Relaxed structures: P63/mmc Mg(0001) on I4/mmm Pa(110)

1 cell of Mg(0001) on 1 of Pa(110), with [2-1-10] along [001]; the film is strained by +1.6% and +1.2% in the plane and −0.6% along its normal. The learned potential PET-MAD placed the film on the substrate, for up to three pairs of terminations. DFT then relaxed up to 6 Å on each side of the interface, with the rest of the substrate held and the rest of the film rigid, and the same atoms of each slab alone.

The interface (Mg5Pa5), relaxed in r2SCAN+rVV10:
10
Lattice="3.1803 0 0 1.5902 2.7655 0 0 0 38.4" pbc="T T F"
Pa 1.591 2.764 7.118
Pa 3.181 2.76 9.88
Pa 0 0 12.642
Pa 3.158 2.687 15.388
Pa 3.181 0.048 18.133
Mg 3.219 1.957 20.985
Mg 3.232 0.108 23.566
Mg 3.238 1.944 26.128
Mg 0.059 0.103 28.708
Mg 3.239 1.945 31.306

The slab of I4/mmm Pa(110) alone (Pa5), relaxed in r2SCAN+rVV10:
5
Lattice="3.1803 0 0 1.5902 2.7655 0 0 0 24" pbc="T T F"
Pa 1.591 2.764 6.534
Pa 3.181 2.76 9.297
Pa 0 0 12.058
Pa 3.133 2.63 14.81
Pa 4.715 2.755 17.47

The strained slab of P63/mmc Mg(0001) alone (Mg5), relaxed in r2SCAN+rVV10:
5
Lattice="3.1803 0 0 1.5902 2.7655 0 0 0 24" pbc="T T F"
Mg 3.228 1.998 6.823
Mg 3.231 0.159 9.42
Mg 3.238 1.989 11.998
Mg 3.239 0.148 14.579
Mg 3.238 1.99 17.177
